Relaxed structures: I4/mmm Pt2Si(101) on Fm-3m CaO(100)

5 cells of Pt2Si(101) on 6 of CaO(100), with [1-3-1] along [011]; the film is strained by +1.1% and −3.0% in the plane and +1.2% along its normal. The learned potential PET-MAD placed the film on the substrate, for up to three pairs of terminations. DFT then relaxed up to 6 Å on each side of the interface, with the rest of the substrate held and the rest of the film rigid, and the same atoms of each slab alone.

The interface (48 Ca, 48 O, 40 Pt and 20 Si atoms), relaxed in r2SCAN+rVV10:
156
Lattice="-6.7783 0 0 -3.3892 -10.1675 0 0 0 44.8" pbc="T T F"
Ca -8.472 -8.476 7.202
Ca -5.083 -8.476 7.202
O -6.779 -6.781 7.233
O -3.39 -6.781 7.233
Ca -8.472 -5.087 7.202
Ca -5.083 -5.087 7.202
O -6.779 -3.392 7.233
O -3.39 -3.392 7.233
Ca -5.083 -1.698 7.202
Ca -1.694 -1.698 7.202
O -3.39 -0.003 7.233
O -0.001 -0.003 7.233
O -8.474 -8.473 9.578
O -5.085 -8.473 9.578
Ca -6.778 -6.779 9.568
Ca -3.389 -6.779 9.568
O -5.085 -5.084 9.578
O -1.695 -5.084 9.578
Ca -6.778 -3.39 9.568
Ca -3.389 -3.39 9.568
O -5.085 -1.695 9.578
O -1.695 -1.695 9.578
Ca -6.778 -0.001 9.568
Ca -3.389 -0.001 9.568
Ca -8.473 -8.473 11.96
Ca -5.084 -8.473 11.96
O -6.778 -6.778 11.96
O -3.389 -6.778 11.96
Ca -5.084 -5.084 11.96
Ca -1.695 -5.084 11.96
O -6.778 -3.389 11.96
O -3.389 -3.389 11.96
Ca -5.084 -1.695 11.96
Ca -1.695 -1.695 11.96
O -3.389 0 11.96
O 0 0 11.96
O -8.473 -8.473 14.357
O -5.084 -8.473 14.357
Ca -6.778 -6.778 14.357
Ca -3.389 -6.778 14.357
O -5.084 -5.084 14.357
O -1.695 -5.084 14.357
Ca -6.778 -3.389 14.357
Ca -3.389 -3.389 14.357
O -5.084 -1.695 14.357
O -1.695 -1.695 14.357
Ca -3.389 0 14.357
Ca 0 0 14.357
Ca -8.473 -8.473 16.753
Ca -5.084 -8.473 16.753
O -6.778 -6.778 16.753
O -3.389 -6.778 16.753
Ca -5.084 -5.084 16.753
Ca -1.695 -5.084 16.753
O -6.778 -3.389 16.753
O -3.389 -3.389 16.753
Ca -5.084 -1.695 16.753
Ca -1.695 -1.695 16.753
O -3.389 0 16.753
O 0 0 16.753
O -8.473 -8.473 19.15
O -5.084 -8.473 19.15
Ca -6.778 -6.778 19.15
Ca -3.389 -6.778 19.15
O -5.084 -5.084 19.15
O -1.695 -5.084 19.15
Ca -6.778 -3.389 19.15
Ca -3.389 -3.389 19.15
O -5.084 -1.695 19.15
O -1.695 -1.695 19.15
Ca -3.389 0 19.15
Ca 0 0 19.15
O -3.415 -10.166 21.55
Ca -8.463 -8.472 21.528
O -3.414 -6.777 21.549
Ca -8.466 -5.09 21.515
Ca -5.084 -5.088 21.537
O -6.776 -3.386 21.53
O -3.385 -3.39 21.53
Ca -5.077 -1.687 21.515
Ca -1.694 -1.689 21.537
Ca -5.086 -8.472 21.555
O -6.747 -6.775 21.552
O -3.357 -0.001 21.552
O -8.466 -8.472 23.769
O -8.469 -5.089 23.766
O -5.08 -1.688 23.763
Ca -3.324 -6.772 23.943
Ca -6.766 -3.373 23.897
Ca -3.378 -3.403 23.894
Ca -6.712 -0.004 23.944
O -5.083 -8.465 23.98
Ca -6.829 -6.757 23.984
O -5.086 -5.048 23.963
O -1.696 -1.722 23.973
Ca -3.441 -0.018 23.984
Pt -5.085 -8.482 26.218
Pt -5.099 -4.45 26.286
Pt -1.718 -2.337 26.286
Pt -8.503 -6.428 26.625
Pt -5.109 -0.335 26.63
Si -7.336 -8.461 27.049
Si -7.372 -4.367 27.026
Si -3.99 -2.397 27.016
Si -4.015 -6.448 27.092
Si -0.622 -0.327 27.095
Pt -6.255 -2.431 27.947
Pt -2.91 -8.461 27.996
Pt -6.202 -6.451 27.974
Pt -2.867 -4.327 27.954
Pt -2.81 -0.305 27.976
Pt -7.358 -8.431 29.579
Pt -3.949 -6.375 29.587
Pt -7.356 -4.383 29.572
Pt -3.966 -2.314 29.569
Pt -0.559 -0.321 29.587
Si -2.841 -8.418 30.42
Si -6.227 -6.389 30.413
Si -2.839 -4.334 30.407
Si -6.229 -2.335 30.404
Si -2.836 -0.28 30.413
Pt -5.11 -8.406 31.24
Pt -8.499 -6.372 31.24
Pt -5.11 -4.339 31.24
Pt -1.72 -2.305 31.24
Pt -5.11 -0.272 31.24
Pt -2.891 -8.3 32.889
Pt -6.281 -6.266 32.889
Pt -2.891 -4.233 32.889
Pt -6.281 -2.2 32.889
Pt -2.891 -0.166 32.889
Si -5.163 -8.292 33.712
Si -8.552 -6.259 33.712
Si -5.163 -4.225 33.712
Si -1.774 -2.192 33.712
Si -5.163 -0.158 33.712
Pt -7.437 -8.279 34.549
Pt -4.047 -6.246 34.549
Pt -7.437 -4.212 34.549
Pt -4.047 -2.179 34.549
Pt -0.658 -0.145 34.549
Pt -5.152 -8.265 36.136
Pt -8.541 -6.232 36.136
Pt -5.152 -4.198 36.136
Pt -1.763 -2.165 36.136
Pt -5.152 -0.131 36.136
Si -7.391 -8.264 37.105
Si -4.002 -6.231 37.105
Si -7.391 -4.197 37.105
Si -4.002 -2.163 37.105
Si -0.613 -0.13 37.105
Pt -2.886 -8.263 37.626
Pt -6.276 -6.23 37.626
Pt -2.886 -4.196 37.626
Pt -6.276 -2.163 37.626
Pt -2.886 -0.129 37.626

The strained slab of I4/mmm Pt2Si(101) alone (40 Pt and 20 Si atoms), relaxed in r2SCAN+rVV10:
60
Lattice="-6.7783 0 0 -3.3892 -10.1675 0 0 0 25.6" pbc="T T F"
Pt -5.109 -8.469 7.24
Pt -8.499 -6.435 7.24
Pt -5.11 -4.402 7.24
Pt -1.72 -2.368 7.24
Pt -5.109 -0.335 7.24
Si -7.38 -8.463 7.788
Si -3.991 -6.43 7.788
Si -7.38 -4.396 7.788
Si -3.991 -2.363 7.788
Si -0.602 -0.33 7.788
Pt -2.847 -8.464 8.716
Pt -6.236 -6.431 8.716
Pt -2.847 -4.397 8.716
Pt -6.236 -2.364 8.716
Pt -2.847 -0.33 8.716
Pt -7.339 -8.443 10.315
Pt -3.95 -6.41 10.315
Pt -7.339 -4.376 10.315
Pt -3.95 -2.343 10.315
Pt -0.561 -0.309 10.315
Si -2.828 -8.434 11.15
Si -6.217 -6.401 11.15
Si -2.828 -4.367 11.15
Si -6.217 -2.334 11.15
Si -2.828 -0.3 11.15
Pt -5.098 -8.426 11.978
Pt -8.487 -6.393 11.978
Pt -5.098 -4.359 11.978
Pt -1.709 -2.326 11.978
Pt -5.098 -0.292 11.978
Pt -2.88 -8.32 13.627
Pt -6.269 -6.287 13.627
Pt -2.88 -4.253 13.627
Pt -6.269 -2.22 13.627
Pt -2.88 -0.187 13.627
Si -5.151 -8.313 14.45
Si -8.54 -6.279 14.45
Si -5.151 -4.246 14.45
Si -1.762 -2.212 14.45
Si -5.151 -0.179 14.45
Pt -7.425 -8.3 15.286
Pt -4.036 -6.266 15.286
Pt -7.425 -4.233 15.286
Pt -4.036 -2.199 15.286
Pt -0.646 -0.166 15.286
Pt -5.14 -8.286 16.873
Pt -8.529 -6.252 16.873
Pt -5.14 -4.219 16.873
Pt -1.751 -2.185 16.873
Pt -5.14 -0.152 16.873
Si -7.379 -8.284 17.843
Si -3.99 -6.251 17.843
Si -7.379 -4.218 17.843
Si -3.99 -2.184 17.843
Si -0.601 -0.15 17.843
Pt -2.875 -8.284 18.363
Pt -6.264 -6.25 18.363
Pt -2.875 -4.217 18.363
Pt -6.264 -2.183 18.363
Pt -2.875 -0.15 18.363
